Relaxed surfaces of GeCu3S4 (P-43m)

Miller indices refer to the conventional cell with roughly a = 5.2 Å. A slab's termination, or an adsorbate's site, needn't be the most stable one. Unless it was free, the lattice is the bulk crystal's, which may come from another functional.

A (100) slab (9 Cu, 3 Ge and 12 S atoms), relaxed in r2SCAN+rVV10:
24
Lattice="5.2163 0 0 0 5.2163 0 0 0 29.789" pbc="T T F"
Cu 2.608 0 8.133
S 4.144 1.417 8.324
S 1.072 3.799 8.324
Cu 2.608 2.608 9.545
Ge 0 0 9.673
S 1.336 1.31 10.99
S 3.881 3.907 10.99
Cu 0 2.608 12.25
Cu 2.608 0 12.289
S 3.921 1.306 13.59
S 1.295 3.91 13.59
Ge 0 0 14.895
Cu 2.608 2.608 14.895
S 1.306 1.295 16.199
S 3.91 3.921 16.199
Cu 2.608 0 17.539
Cu 0 2.608 17.5
S 3.907 1.336 18.8
S 1.31 3.881 18.8
Ge 0 0 20.116
Cu 2.608 2.608 20.244
S 1.417 1.072 21.465
S 3.799 4.144 21.465
Cu 0 2.608 21.656

A (100) slab (9 Cu, 3 Ge and 12 S atoms), relaxed in r2SCAN+rVV10 with the first 8 atoms held:
24
Lattice="5.2163 0 0 0 5.2163 0 0 0 28.4855" pbc="T T F"
Ge 0 0 12.286
Cu 2.608 2.608 12.286
S 1.304 1.304 13.59
S 3.913 3.913 13.59
Cu 2.608 0 14.895
Cu 0 2.608 14.895
S 3.913 1.304 16.199
S 1.304 3.913 16.199
Ge 4.492 0.724 7.09
Cu 2.77 2.447 7.704
S 1.158 1.192 8.308
S 4.025 4.058 8.308
Cu 0.004 2.627 9.661
Cu 2.589 5.212 9.661
S 3.914 1.303 10.978
S 1.308 3.909 10.996
Ge 0 0 17.479
Cu 2.608 2.608 17.561
S 1.258 1.26 18.827
S 3.956 3.958 18.827
Cu 2.608 0.002 20.194
Cu 5.215 2.609 20.194
S 3.34 1.877 21.292
S 1.873 3.343 21.292

A (110) slab (9 Cu, 3 Ge and 12 S atoms), relaxed in r2SCAN+rVV10 with the first 8 atoms held:
24
Lattice="5.2163 0 0 0 7.377 0 0 0 23.362" pbc="T T F"
Cu 0 0 10.759
S 3.913 1.845 10.759
Ge 0 3.689 10.759
S 3.913 5.532 10.759
S 1.304 0 12.604
Cu 2.608 1.844 12.603
S 1.304 3.689 12.602
Cu 2.608 5.533 12.603
S 3.861 1.808 6.842
S 3.861 5.569 6.842
Cu 4.762 3.689 7.547
Ge 4.829 0 7.564
Cu 2.681 1.884 8.825
Cu 2.681 5.493 8.825
S 1.345 0 8.915
S 1.293 3.689 8.915
S 3.982 1.895 14.422
S 3.982 5.482 14.422
Ge 0.006 0 14.464
Cu 0.225 3.689 14.617
Cu 2.29 1.82 15.811
Cu 2.29 5.557 15.811
S 1.172 0 16.349
S 1.442 3.689 16.451

A (111) slab (12 Cu, 4 Ge and 16 S atoms), relaxed in r2SCAN+rVV10 with the first 16 atoms held:
32
Lattice="7.377 0 0 3.6885 6.3887 0 0 0 23.9288" pbc="T T F"
S 1.845 1.065 10.083
S 5.532 1.065 10.083
S 3.689 4.258 10.083
S 7.377 4.259 10.082
Ge 3.689 2.13 10.835
Cu 7.377 2.13 10.835
Cu 5.533 5.324 10.835
Cu 9.221 5.324 10.835
S 3.689 2.13 13.093
S 7.377 2.129 13.095
S 5.532 5.324 13.095
S 9.222 5.324 13.095
Ge 0 0 13.847
Cu 3.689 0 13.847
Cu 1.844 3.194 13.847
Cu 5.533 3.194 13.847
S 5.56 3.21 7.028
S 9.194 3.21 7.028
S 7.377 6.357 7.028
S 0 0 7.209
Cu 1.836 1.06 7.773
Cu 5.541 1.06 7.773
Cu 3.689 4.268 7.773
Ge 7.377 4.259 7.797
S 0 0 16.111
S 5.613 3.241 16.138
S 9.141 3.241 16.138
S 7.377 6.296 16.138
Cu 1.884 1.088 16.313
Cu 5.493 1.088 16.313
Cu 3.689 4.213 16.313
Ge 7.377 4.259 17.34

A (331) slab (27 Cu, 9 Ge and 36 S atoms), relaxed in r2SCAN+rVV10 with the first 24 atoms held:
72
Lattice="7.377 0 0 3.6885 16.0779 0 0 0 24.0137" pbc="T T F"
S 0 -0.001 10.662
S 3.689 0 10.66
S 1.845 8.039 10.661
S 5.532 8.039 10.661
Cu 1.844 1.269 10.96
Cu 5.533 1.269 10.96
Ge 3.689 9.308 10.96
Cu 7.377 9.308 10.96
S 3.689 5.077 11.857
S 7.377 5.077 11.858
S 5.532 13.117 11.858
S 9.222 13.117 11.858
Cu 1.844 6.347 12.157
Cu 5.533 6.347 12.157
Ge 3.689 14.385 12.157
Cu 7.377 14.385 12.157
S 1.844 2.116 13.055
S 5.534 2.116 13.055
S 3.689 10.154 13.054
S 7.377 10.154 13.055
Cu 3.689 3.385 13.354
Ge 7.377 3.385 13.354
Cu 5.533 11.424 13.354
Cu 9.221 11.424 13.354
S 5.566 8.906 6.889
S 9.188 8.906 6.889
S 3.689 0.706 7.004
S 7.377 0.993 7.045
Cu 1.891 1.692 7.777
Cu 5.486 1.692 7.777
Cu 3.689 9.639 7.76
Ge 7.377 9.697 7.774
S 3.689 5.879 8.153
S 5.519 13.987 8.196
S 9.235 13.987 8.196
S 7.377 6.03 8.315
Cu 1.87 7.187 8.505
Cu 5.507 7.187 8.505
Ge 7.377 15.156 8.545
Cu 3.689 15.381 8.454
S 1.825 3.031 9.501
S 5.552 3.031 9.501
S 3.689 11.01 9.499
S 7.377 11.064 9.498
Ge 3.689 4.329 9.727
Cu 7.377 4.382 9.717
Cu 5.502 12.349 9.706
Cu 9.253 12.349 9.706
S 1.913 7.246 14.243
S 5.464 7.246 14.243
S 7.377 15.17 14.247
S 3.689 15.312 14.226
Ge 7.377 8.423 14.546
Cu 1.922 0.471 14.645
Cu 5.455 0.471 14.645
Cu 3.689 8.644 14.786
Cu 1.837 5.288 15.176
Cu 5.54 5.288 15.176
Cu 3.689 13.359 15.213
S 7.377 4.113 15.479
S 5.578 12.309 15.459
S 9.176 12.309 15.459
S 3.689 4.197 15.61
Ge 7.377 13.743 16.095
Ge 3.689 2.067 16.258
Cu 7.377 2.083 16.381
Cu 5.586 10.337 16.389
Cu 9.168 10.337 16.389
S 7.377 9.089 16.662
S 3.689 9.444 16.832
S 1.868 1.057 16.894
S 5.509 1.057 16.894

A (221) slab (18 Cu, 6 Ge and 24 S atoms), relaxed in r2SCAN+rVV10 with the first 20 atoms held:
48
Lattice="7.377 0 0 3.6885 11.0655 0 0 0 24.1378" pbc="T T F"
Cu 1.844 5.533 10.113
Cu 5.533 5.533 10.113
S 1.844 1.23 10.548
S 5.534 1.23 10.548
Cu 3.689 2.459 10.982
Ge 7.377 2.459 10.982
S 3.689 9.221 11.416
S 7.377 9.221 11.417
Cu 5.533 10.451 11.851
Cu 9.221 10.451 11.851
S 5.534 6.148 12.286
S 9.221 6.148 12.286
Cu 3.689 7.377 12.721
Ge 7.377 7.377 12.721
S 3.689 3.073 13.156
S 7.377 3.074 13.155
Cu 1.844 4.303 13.59
Cu 5.533 4.303 13.59
S 1.845 0 14.025
S 5.532 0 14.025
S 1.873 2.395 6.902
S 5.504 2.395 6.902
Ge 3.689 3.133 7.819
Cu 7.377 3.077 7.831
S 3.689 10.347 7.871
S 7.377 10.447 8.094
Cu 1.822 0.524 8.338
Cu 5.556 0.524 8.338
S 5.504 7.36 8.754
S 9.25 7.36 8.754
Ge 3.689 8.569 9.227
Cu 7.377 8.574 9.198
S 3.689 4.32 9.679
S 7.377 4.288 9.688
Ge 3.689 1.204 14.466
Cu 7.377 1.315 14.647
Cu 5.467 9.056 14.844
Cu 9.287 9.056 14.844
S 7.377 7.953 14.924
S 3.689 7.815 14.992
Cu 7.377 5.901 15.667
S 1.896 4.863 15.812
S 5.481 4.863 15.812
Cu 1.883 2.801 16.525
Cu 5.494 2.801 16.525
S 3.689 1.567 16.654
Ge 3.689 6.173 16.695
S 7.377 1.826 16.795
